Relaxed crystal structures

TiN2 (I4/mcm), relaxed in r2SCAN:
{"group": "I4/mcm", "cell": {"a": 4.326, "c": 5.285}, "sites": [["Ti", "4a", 0, 0, 0.25], ["N", "8h", 0.1133, 0.6133, 0]]}

TaN2 (P21/c), relaxed in r2SCAN:
{"group": "P2_1/c", "cell": {"a": 3.688, "b": 6.419, "c": 5.579, "beta": 113.92}, "sites": [["Ta", "4e", 0.1525, 0.1329, 0.3028], ["N", "4e", 0.2369, 0.6459, 0.9973], ["N", "4e", 0.3129, 0.0464, 0.9817]]}

TaN2 (C2/m), relaxed in r2SCAN:
{"group": "C2/m", "cell": {"a": 6.77, "b": 3.276, "c": 5.493, "beta": 96.7}, "sites": [["Ta", "4i", 0.3252, 0, 0.2682], ["N", "4i", 0.636, 0, 0.352], ["N", "4i", 0.9056, 0, 0.044]]}

PaN2 (C2/m), relaxed in r2SCAN:
{"group": "C2/m", "cell": {"a": 6.556, "b": 3.839, "c": 6.365, "beta": 97.93}, "sites": [["Pa", "4i", 0.2972, 0, 0.261], ["N", "4i", 0.6495, 0, 0.3652], ["N", "4i", 0.9268, 0, 0.0747]]}

PaN2 (C2/m), relaxed in PBEsol:
{"group": "C2/m", "cell": {"a": 6.508, "b": 3.812, "c": 6.311, "beta": 97.82}, "sites": [["Pa", "4i", 0.2976, 0, 0.2611], ["N", "4i", 0.6496, 0, 0.3657], ["N", "4i", 0.9277, 0, 0.0755]]}

ThN2 (C2/c), relaxed in r2SCAN:
{"group": "C2/c", "cell": {"a": 6.361, "b": 4.448, "c": 6.216, "beta": 102.22}, "sites": [["Th", "4e", 0, 0.2509, 0.25], ["N", "8f", 0.2841, 0.1041, 0.0411]]}

ThN2 (Immm), relaxed in r2SCAN:
{"group": "Immm", "cell": {"a": 4.037, "b": 4.51, "c": 4.836}, "sites": [["Th", "2a", 0, 0, 0], ["N", "4h", 0, 0.1688, 0.5]]}

PaN2 (P-3m1), relaxed in PBEsol:
{"group": "P-3m1", "cell": {"a": 3.74, "c": 6.568}, "sites": [["Pa", "2d", "1/3", "2/3", 0.2715], ["N", "2d", "1/3", "2/3", 0.6181], ["N", "2c", 0, 0, 0.1068]]}

ThN2 (C2/c), relaxed in r2SCAN:
{"group": "C2/c", "cell": {"a": 7.208, "b": 3.592, "c": 7.337, "beta": 120.65}, "sites": [["Th", "4e", 0, 0.7263, 0.25], ["N", "8f", 0.2856, 0.1968, 0.4275]]}

PaN2 (C2/m), relaxed in r2SCAN:
{"group": "C2/m", "cell": {"a": 5.554, "b": 5.157, "c": 5.682, "beta": 97.07}, "sites": [["Pa", "4i", 0.7362, 0, 0.2737], ["N", "4h", 0, 0.2523, 0.5], ["N", "4g", 0, 0.1465, 0]]}

PaN2 (Fddd), relaxed in PBEsol:
{"group": "Fddd", "origin": 1, "cell": {"a": 8.43, "b": 7.645, "c": 9.781}, "sites": [["Pa", "16e", 0.2669, 0, 0], ["N", "16g", 0, 0, 0.0751], ["N", "16g", 0, 0, 0.3646]]}

PaN2 (C2/m), relaxed in r2SCAN:
{"group": "C2/m", "cell": {"a": 6.457, "b": 11.536, "c": 6.536, "beta": 98.6}, "sites": [["Pa", "4i", 0.2499, 0, 0.283], ["Pa", "8j", 0.2727, 0.1663, 0.7724], ["N", "4i", 0.3727, 0, 0.6446], ["N", "4i", 0.0753, 0, 0.9243], ["N", "8j", 0.3586, 0.1667, 0.137], ["N", "8j", 0.0744, 0.1646, 0.4257]]}

OsN2 (Pnnm), relaxed in r2SCAN:
{"group": "Pnnm", "cell": {"a": 4.116, "b": 4.923, "c": 2.681}, "sites": [["Os", "2a", 0, 0, 0], ["N", "4g", 0.1269, 0.4042, 0]]}

PaN2 (P1), relaxed in r2SCAN:
{"group": "P1", "cell": {"a": 6.59, "b": 6.601, "c": 6.549, "alpha": 94.33, "beta": 93.99, "gamma": 121.26}, "sites": [["Pa", "1a", 0.2499, 0.2499, 0.283], ["Pa", "1a", 0.7562, 0.7542, 0.708], ["Pa", "1a", 0.1091, 0.4335, 0.7766], ["Pa", "1a", 0.4418, 0.1085, 0.7712], ["Pa", "1a", 0.889, 0.5585, 0.2223], ["Pa", "1a", 0.5568, 0.8913, 0.2245], ["N", "1a", 0.3765, 0.3732, 0.6483], ["N", "1a", 0.613, 0.616, 0.3517], ["N", "1a", 0.0672, 0.0671, 0.9308], ["N", "1a", 0.9158, 0.9194, 0.0822], ["N", "1a", 0.1946, 0.5222, 0.1306], ["N", "1a", 0.5276, 0.1985, 0.1288], ["N", "1a", 0.8158, 0.4766, 0.8582], ["N", "1a", 0.47, 0.8098, 0.8555], ["N", "1a", 0.9109, 0.2645, 0.4245], ["N", "1a", 0.7861, 0.0914, 0.5627], ["N", "1a", 0.2668, 0.9124, 0.4174], ["N", "1a", 0.0868, 0.8123, 0.5492]]}

PaN2 (C2/c), relaxed in r2SCAN:
{"group": "C2/c", "cell": {"a": 7.277, "b": 5.46, "c": 11.558, "beta": 129.1}, "sites": [["Pa", "8f", 0.5288, 0.6098, 0.1265], ["N", "8f", 0.2476, 0.2406, 0.0537], ["N", "8f", 0.2547, 0.263, 0.3649]]}

PaN2 (P21/c), relaxed in r2SCAN:
{"group": "P2_1/c", "cell": {"a": 3.794, "b": 5.751, "c": 9.93, "beta": 131.54}, "sites": [["Pa", "4e", 0.5256, 0.2809, 0.1326], ["N", "4e", -0.0338, 0.0205, 0.0639], ["N", "4e", -0.0021, 0.0259, 0.3608]]}
